Relaxed surfaces of BSe (Cmc21)

Miller indices refer to the conventional cell with roughly a = 3.3 Å, b = 18.6 Å, c = 13.2 Å. A slab's termination, or an adsorbate's site, needn't be the most stable one. Unless it was free, the lattice is the bulk crystal's, which may come from another functional.

A (001) slab (12 B and 12 Se atoms), relaxed in r2SCAN+rVV10 with the first 10 atoms held:
24
Lattice="3.2493 0 0 1.6246 9.291 0 0 0 24.191" pbc="T T F"
B 1.625 5.421 9.575
B 3.249 8.092 9.703
Se 1.625 0.809 10.238
Se 3.249 4.271 10.225
Se 1.625 7.191 10.642
Se 1.625 2.932 13.549
Se 3.249 0.011 13.966
Se 3.249 5.84 13.956
B 3.249 3.832 14.489
B 1.625 1.161 14.616
Se 3.249 6.359 6.952
Se 1.625 3.447 7.357
Se 1.625 9.281 7.372
B 1.625 5.455 7.888
B 3.249 8.132 8.017
B 3.249 2.946 8.57
B 3.249 1.313 9.026
B 1.625 6.341 15.168
B 1.625 7.976 15.621
B 3.249 3.872 16.176
B 1.625 1.195 16.303
Se 1.625 5.02 16.824
Se 3.249 8.478 16.833
Se 3.249 2.098 17.24

A (010) slab (24 B and 24 Se atoms), relaxed in r2SCAN+rVV10:
48
Lattice="3.2493 0 0 0 13.1989 0 0 0 32.4605" pbc="T T F"
Se 0 11.146 5.869
B 1.625 10.601 6.865
Se 1.625 2.143 7.356
B 0 2.686 8.355
B 1.625 9.915 8.393
Se 0 8.681 8.829
Se 1.625 11.565 9.77
B 0 3.364 9.887
Se 1.625 4.582 10.349
B 0 9.169 10.823
B 0 10.846 10.844
Se 0 1.731 11.243
Se 1.625 8.462 11.909
B 1.625 2.411 12.373
B 1.625 4.097 12.375
Se 0 11.337 12.834
Se 0 5.047 13.264
B 1.625 10.103 13.293
Se 1.625 1.374 14.158
B 1.625 9.622 14.918
B 0 2.321 15.043
B 0 4.007 15.054
Se 0 8.405 15.407
Se 1.625 4.667 16.196
Se 1.625 11.266 16.264
Se 0 1.806 17.054
B 0 8.921 17.417
B 0 10.607 17.406
B 1.625 3.023 17.542
Se 1.625 7.973 18.302
B 1.625 3.503 19.167
Se 0 11.647 19.197
Se 0 4.738 19.626
B 1.625 9.01 20.087
B 1.625 10.697 20.086
Se 1.625 1.863 20.551
Se 0 8.331 21.217
B 0 2.57 21.638
B 0 4.247 21.616
Se 1.625 11.181 22.111
B 0 9.963 22.573
Se 1.625 4.966 22.691
Se 0 2.081 23.631
B 1.625 3.316 24.068
B 0 9.286 24.106
Se 1.625 8.742 25.104
B 1.625 4.002 25.596
Se 0 4.547 26.591

A (023) slab (36 B and 36 Se atoms), relaxed in r2SCAN+rVV10 with the first 34 atoms held:
72
Lattice="3.2493 0 0 1.6246 30.8401 0 0 0 28.2687" pbc="T T F"
Se 3.249 30.339 11.892
B 3.249 25.132 12.023
B 1.625 10.149 12.089
B 3.249 12.816 12.238
Se 1.625 8.093 12.295
Se 3.249 16.004 12.417
Se 1.625 23.916 12.486
B 1.625 27.693 12.485
Se 3.249 2.301 12.77
B 1.625 29.364 12.773
B 1.625 1.085 13.233
Se 3.249 10.91 13.168
B 3.249 14.097 13.349
Se 1.625 18.822 13.291
Se 3.249 26.717 13.366
B 1.625 16.765 13.497
Se 1.625 4.763 14.396
B 3.249 3.445 14.491
B 3.249 19.233 14.525
B 1.625 0.329 14.74
Se 1.625 14.034 14.662
Se 1.625 29.852 14.836
Se 3.249 21.276 14.903
B 1.625 16.077 15.037
Se 3.249 7.896 15.868
B 3.249 2.689 15.999
B 3.249 18.547 16.065
B 1.625 21.213 16.215
Se 3.249 16.49 16.271
Se 1.625 24.401 16.393
Se 1.625 1.473 16.462
B 1.625 5.25 16.461
B 1.625 6.921 16.749
Se 1.625 10.698 16.746
Se 3.25 3.667 7.466
B 1.625 4.472 8.268
Se 1.625 7.584 8.45
Se 3.249 10.414 9.314
B 1.625 5.694 9.415
Se 3.249 24.108 9.38
B 3.249 8.353 9.525
Se 3.249 20.439 10.286
B 1.625 21.575 10.311
B 1.625 23.246 10.385
Se 1.625 27.102 10.368
B 1.625 10.835 10.548
B 3.249 25.819 10.523
Se 3.249 5.637 10.715
Se 1.625 12.878 10.926
B 3.249 7.678 11.07
Se 1.625 19.307 17.145
B 3.249 9.484 17.209
Se 3.249 4.276 17.341
B 1.625 22.487 17.339
B 3.249 25.13 17.447
Se 3.249 27.155 17.736
Se 3.249 13.166 18.3
B 1.625 11.857 18.441
B 3.249 8.738 18.719
Se 3.249 22.429 18.662
Se 1.625 7.422 18.818
B 3.249 24.463 18.982
B 1.625 27.096 19.044
B 1.625 11.129 19.96
Se 1.625 25.196 20.052
B 1.625 28.328 20.181
Se 1.625 16.505 20.313
Se 3.249 9.915 20.431
B 3.249 13.694 20.353
B 3.25 15.369 20.385
Se 3.25 29.139 20.977
Se 1.625 12.76 21.258

A (011) slab (24 B and 24 Se atoms), relaxed in r2SCAN+rVV10 with the first 23 atoms held:
48
Lattice="3.2493 0 0 0 22.7925 0 0 0 26.5548" pbc="T T F"
Se 1.625 11.744 10.86
Se 0 5.489 10.977
B 1.625 2.781 11.099
B 1.625 13.691 11.586
B 0 16.887 11.632
B 1.625 4.376 11.674
Se 0 1.666 11.797
Se 1.625 8.096 12.33
Se 0 18.833 12.361
B 0 6.818 12.575
Se 0 13.882 12.873
B 0 15.943 13.029
B 1.625 18.542 13.641
Se 1.625 4.497 13.791
B 0 5.81 13.927
B 1.625 8.922 14.225
Se 1.625 16.503 14.224
Se 0 10.236 14.361
Se 1.625 21.65 14.374
B 1.625 19.61 14.958
B 1.625 7.914 15.578
B 0 22.211 15.57
Se 0 1.48 15.726
Se 0 0.033 7.292
Se 1.625 10.395 7.312
Se 0 18.987 7.469
B 1.625 20.111 7.646
B 1.625 21.743 8.023
B 0 11.043 8.245
B 0 1.35 8.87
Se 1.625 2.644 8.951
Se 0 14.072 8.989
B 0 12.039 9.593
B 0 0.364 10.225
B 1.625 14.633 10.188
Se 1.625 21.866 10.167
Se 1.625 16.698 10.344
Se 0 6.635 15.826
Se 0 19.407 16.31
B 0 10.35 16.473
B 0 11.989 16.819
Se 1.625 13.12 16.954
B 0 21.404 16.991
B 1.625 1.35 17.057
Se 1.625 9.257 17.174
Se 1.625 22.144 18.052
B 1.625 2.501 18.274
Se 0 3.27 19.111
